Relaxed structures: P6/mmm NbAu2(10-10) on Pmc21 AlGaN2(010) [wurtzite (10-10)]

8 cells of NbAu2(10-10) on 6 of AlGaN2(010), with [2-423] along [100]; the film is strained by −2.2% and −3.6% in the plane and +2.9% along its normal. The learned potential PET-MAD placed the film on the substrate, for up to three pairs of terminations. DFT then relaxed up to 6 Å on each side of the interface, with the rest of the substrate held and the rest of the film rigid, and the same atoms of each slab alone.

The interface (48 Al, 48 Au, 48 Ga, 96 N and 24 Nb atoms), relaxed in r2SCAN+rVV10:
264
Lattice="-9.4244 0 0 -3.1415 -10.1755 0 0 0 46.08" pbc="T T F"
N -9.424 -8.211 6.702
N -6.283 -8.211 6.702
N -3.141 -8.211 6.702
N -9.424 -3.123 6.702
N -6.283 -3.123 6.702
N -3.141 -3.123 6.702
Ga -9.425 -10.006 6.915
Ga -6.283 -10.006 6.915
Ga -3.142 -10.006 6.915
Ga -9.425 -4.918 6.915
Ga -6.283 -4.918 6.915
Ga -3.142 -4.918 6.915
Al -10.994 -7.644 7.464
Al -7.853 -7.644 7.464
Al -4.711 -7.644 7.464
Al -7.853 -2.557 7.464
Al -4.711 -2.557 7.464
Al -1.57 -2.557 7.464
N -10.995 -5.753 7.57
N -7.853 -5.753 7.57
N -4.712 -5.753 7.57
N -7.853 -0.666 7.57
N -4.712 -0.666 7.57
N -1.57 -0.666 7.57
N -10.995 -8.281 9.306
N -7.854 -8.281 9.306
N -4.713 -8.281 9.306
N -7.854 -3.193 9.306
N -4.713 -3.193 9.306
N -1.571 -3.193 9.306
Al -10.995 -10.164 9.39
Al -7.854 -10.164 9.39
Al -4.712 -10.164 9.39
Al -7.854 -5.076 9.39
Al -4.712 -5.076 9.39
Al -1.571 -5.076 9.39
Ga -9.425 -7.645 10.233
Ga -6.283 -7.645 10.233
Ga -3.142 -7.645 10.233
N -9.425 -5.677 10.215
N -6.283 -5.677 10.215
N -3.142 -5.677 10.215
Ga -9.425 -2.558 10.233
Ga -6.283 -2.558 10.233
Ga -3.142 -2.558 10.233
N -9.425 -0.589 10.215
N -6.283 -0.589 10.215
N -3.142 -0.589 10.215
Ga -9.424 -10.173 12.073
Ga -6.283 -10.173 12.073
Ga -3.142 -10.173 12.073
N -9.424 -8.212 12.102
N -6.283 -8.212 12.102
N -3.142 -8.212 12.102
Ga -9.424 -5.086 12.073
Ga -6.283 -5.086 12.073
Ga -3.142 -5.086 12.073
N -9.424 -3.124 12.102
N -6.283 -3.124 12.102
N -3.141 -3.124 12.102
Al -10.995 -7.631 12.974
Al -7.854 -7.631 12.974
Al -4.712 -7.631 12.974
N -10.995 -5.743 13.011
N -7.854 -5.743 13.011
N -4.712 -5.743 13.011
Al -7.854 -2.544 12.974
Al -4.712 -2.544 12.974
Al -1.571 -2.544 12.974
N -7.854 -0.655 13.011
N -4.712 -0.655 13.011
N -1.571 -0.655 13.011
N -10.995 -8.287 14.739
N -7.854 -8.287 14.739
N -4.712 -8.287 14.739
N -7.854 -3.199 14.739
N -4.712 -3.199 14.739
N -1.571 -3.199 14.739
Al -7.854 -5.088 14.777
Al -4.712 -5.088 14.777
Al -1.571 -5.088 14.777
Al -7.854 0 14.777
Al -4.712 0 14.777
Al -1.571 0 14.777
N -9.424 -5.668 15.649
N -6.283 -5.668 15.649
N -3.142 -5.668 15.649
N -9.424 -0.58 15.649
N -6.283 -0.58 15.649
N -3.141 -0.58 15.649
Ga -9.424 -7.629 15.678
Ga -6.283 -7.629 15.678
Ga -3.142 -7.629 15.678
Ga -9.424 -2.542 15.678
Ga -6.283 -2.542 15.678
Ga -3.142 -2.542 15.678
Ga -9.424 -10.173 17.508
Ga -6.283 -10.173 17.508
Ga -3.142 -10.173 17.508
N -9.424 -8.212 17.537
N -6.283 -8.212 17.537
N -3.142 -8.212 17.537
Ga -9.424 -5.086 17.508
Ga -6.283 -5.086 17.508
Ga -3.142 -5.086 17.508
N -9.424 -3.124 17.537
N -6.283 -3.124 17.537
N -3.141 -3.124 17.537
Al -10.995 -7.631 18.409
Al -7.854 -7.631 18.409
Al -4.712 -7.631 18.409
N -10.995 -5.743 18.447
N -7.854 -5.743 18.447
N -4.712 -5.743 18.447
Al -7.854 -2.544 18.409
Al -4.712 -2.544 18.409
Al -1.571 -2.544 18.409
N -7.854 -0.655 18.447
N -4.712 -0.655 18.447
N -1.571 -0.655 18.447
N -10.995 -8.287 20.174
N -7.854 -8.287 20.174
N -4.712 -8.287 20.174
Al -7.854 -5.088 20.212
Al -4.712 -5.088 20.212
Al -1.571 -5.088 20.212
N -7.854 -3.199 20.174
N -4.712 -3.199 20.174
N -1.571 -3.199 20.174
Al -7.854 0 20.212
Al -4.712 0 20.212
Al -1.571 0 20.212
Ga -9.424 -7.629 21.113
Ga -6.283 -7.629 21.113
Ga -3.142 -7.629 21.113
N -9.424 -5.668 21.084
N -6.283 -5.668 21.084
N -3.142 -5.668 21.084
Ga -9.424 -2.542 21.113
Ga -6.283 -2.542 21.113
Ga -3.142 -2.542 21.113
N -9.424 -0.58 21.084
N -6.283 -0.58 21.084
N -3.141 -0.58 21.084
Ga -9.424 -5.09 22.94
Ga -6.277 -5.088 22.947
Ga -3.144 -5.095 22.947
Ga -9.419 -0.001 22.949
Ga -6.289 -0.006 22.946
Ga -3.142 -0.003 22.941
N -9.424 -8.22 22.966
N -6.286 -8.217 22.968
N -3.139 -8.214 22.982
N -9.428 -3.127 22.969
N -6.281 -3.126 22.977
N -3.139 -3.133 22.967
Al -10.98 -7.629 23.834
Al -7.859 -7.617 23.819
Al -4.722 -7.623 23.825
N -10.996 -5.745 23.847
N -7.848 -5.736 23.849
Al -7.86 -2.534 23.825
Al -4.702 -2.54 23.83
Al -1.575 -2.529 23.821
N -4.717 -0.657 23.844
N -4.712 -5.737 23.889
N -7.854 -0.648 23.894
N -1.567 -0.648 23.855
N -10.968 -8.313 25.64
N -7.867 -8.318 25.589
N -4.729 -8.315 25.615
Al -10.966 -5.119 25.649
N -7.87 -3.228 25.604
N -4.687 -3.223 25.621
N -1.577 -3.23 25.603
Al -4.693 -0.03 25.642
Al -7.878 -5.121 25.659
Al -4.706 -5.1 25.704
Al -7.853 -0.019 25.715
Al -1.596 -0.034 25.669
Ga -3.145 -7.565 26.368
N -9.425 -5.707 26.423
N -6.297 -5.726 26.429
N -3.115 -5.706 26.427
Ga -6.287 -2.51 26.41
N -9.445 -0.642 26.443
N -6.259 -0.629 26.434
N -3.152 -0.62 26.419
Ga -9.406 -7.552 26.519
Ga -6.298 -7.622 26.471
Ga -9.427 -2.526 26.455
Ga -3.136 -2.46 26.485
Au -7.762 -8.264 28.588
Au -2.428 -5.855 28.614
Au -6.854 -5.722 28.587
Au -1.564 -3.325 28.578
Au -0.687 -0.783 28.643
Au -5.584 -0.585 28.574
Au -3.049 -8.468 28.729
Au -6.17 -3.188 28.796
Au -10.046 -7.755 29.948
Au -9.244 -5.224 29.948
Au -3.285 -1.393 29.946
Au -5.565 -9.056 29.967
Au -3.947 -3.966 30.033
Au -8.518 -2.68 29.999
Au -4.751 -6.526 30.065
Au -7.729 -0.126 30.099
Nb -8.216 -9.669 31.276
Nb -7.388 -7.086 31.256
Nb -6.619 -4.58 31.326
Nb -5.838 -2.002 31.348
Nb -1.524 -3.301 31.407
Nb -3.091 -8.391 31.516
Nb -2.281 -5.848 31.453
Nb -0.76 -0.754 31.46
Au -5.667 -9.01 32.723
Au -9.937 -7.758 32.706
Au -9.161 -5.213 32.716
Au -8.387 -2.668 32.738
Au -3.304 -1.379 32.714
Au -4.874 -6.467 32.772
Au -4.076 -3.926 32.754
Au -7.593 -0.124 32.792
Au -3.482 -9.65 34.183
Au -7.801 -8.378 34.183
Au -2.697 -7.106 34.183
Au -7.016 -5.834 34.183
Au -1.911 -4.562 34.183
Au -6.231 -3.29 34.183
Au -1.126 -2.018 34.183
Au -5.445 -0.746 34.183
Nb -10.358 -9.018 35.517
Nb -5.253 -7.746 35.517
Nb -9.573 -6.474 35.517
Nb -4.468 -5.202 35.517
Nb -8.787 -3.93 35.517
Nb -3.682 -2.658 35.517
Nb -8.002 -1.386 35.517
Nb -2.897 -0.114 35.517
Au -3.486 -9.653 36.869
Au -7.806 -8.382 36.869
Au -2.701 -7.11 36.869
Au -7.02 -5.838 36.869
Au -1.915 -4.566 36.869
Au -6.235 -3.294 36.869
Au -1.13 -2.022 36.869
Au -5.449 -0.75 36.869
Au -5.648 -9.022 38.497
Au -9.968 -7.75 38.497
Au -4.863 -6.478 38.497
Au -9.183 -5.206 38.497
Au -4.078 -3.934 38.497
Au -8.397 -2.663 38.497
Au -3.292 -1.391 38.497
Au -7.612 -0.119 38.497
Nb -8.202 -9.658 39.426
Nb -3.097 -8.386 39.426
Nb -7.417 -7.114 39.426
Nb -2.312 -5.842 39.426
Nb -6.631 -4.57 39.426
Nb -1.527 -3.298 39.426
Nb -5.846 -2.026 39.426
Nb -0.741 -0.754 39.426

The strained slab of P6/mmm NbAu2(10-10) alone (48 Au and 24 Nb atoms), relaxed in r2SCAN+rVV10:
72
Lattice="-9.4244 0 0 -3.1415 -10.1755 0 0 0 24" pbc="T T F"
Au -8.192 -9.652 6.636
Au -3.087 -8.38 6.636
Au -7.407 -7.108 6.636
Au -2.302 -5.837 6.636
Au -6.621 -4.564 6.636
Au -1.516 -3.293 6.636
Au -5.836 -2.021 6.636
Au -0.731 -0.749 6.636
Au -5.639 -9.016 7.876
Au -9.959 -7.744 7.876
Au -4.854 -6.472 7.876
Au -9.174 -5.2 7.876
Au -4.069 -3.928 7.876
Au -8.388 -2.657 7.876
Au -3.283 -1.385 7.876
Au -7.603 -0.113 7.876
Nb -8.191 -9.652 9.333
Nb -3.087 -8.38 9.333
Nb -7.406 -7.108 9.333
Nb -2.301 -5.836 9.333
Nb -6.621 -4.564 9.333
Nb -1.516 -3.292 9.333
Nb -5.835 -2.02 9.333
Nb -0.731 -0.748 9.333
Au -5.639 -9.016 10.648
Au -9.958 -7.744 10.648
Au -4.854 -6.472 10.648
Au -9.173 -5.2 10.648
Au -4.068 -3.929 10.648
Au -8.388 -2.657 10.648
Au -3.283 -1.385 10.648
Au -7.602 -0.113 10.648
Au -3.477 -9.65 12.105
Au -7.797 -8.378 12.105
Au -2.692 -7.106 12.105
Au -7.012 -5.834 12.105
Au -1.907 -4.562 12.105
Au -6.226 -3.291 12.105
Au -1.121 -2.019 12.105
Au -5.441 -0.747 12.105
Nb -10.354 -9.018 13.439
Nb -5.249 -7.746 13.439
Nb -9.568 -6.474 13.439
Nb -4.463 -5.203 13.439
Nb -8.783 -3.931 13.439
Nb -3.678 -2.659 13.439
Nb -7.997 -1.387 13.439
Nb -2.893 -0.115 13.439
Au -3.482 -9.654 14.791
Au -7.801 -8.382 14.791
Au -2.696 -7.11 14.791
Au -7.016 -5.838 14.791
Au -1.911 -4.566 14.791
Au -6.23 -3.294 14.791
Au -1.125 -2.022 14.791
Au -5.445 -0.75 14.791
Au -5.644 -9.023 16.419
Au -9.963 -7.751 16.419
Au -4.859 -6.479 16.419
Au -9.178 -5.207 16.419
Au -4.073 -3.935 16.419
Au -8.393 -2.663 16.419
Au -3.288 -1.391 16.419
Au -7.607 -0.119 16.419
Nb -8.198 -9.658 17.348
Nb -3.093 -8.386 17.348
Nb -7.412 -7.114 17.348
Nb -2.308 -5.842 17.348
Nb -6.627 -4.57 17.348
Nb -1.522 -3.299 17.348
Nb -5.842 -2.027 17.348
Nb -0.737 -0.755 17.348
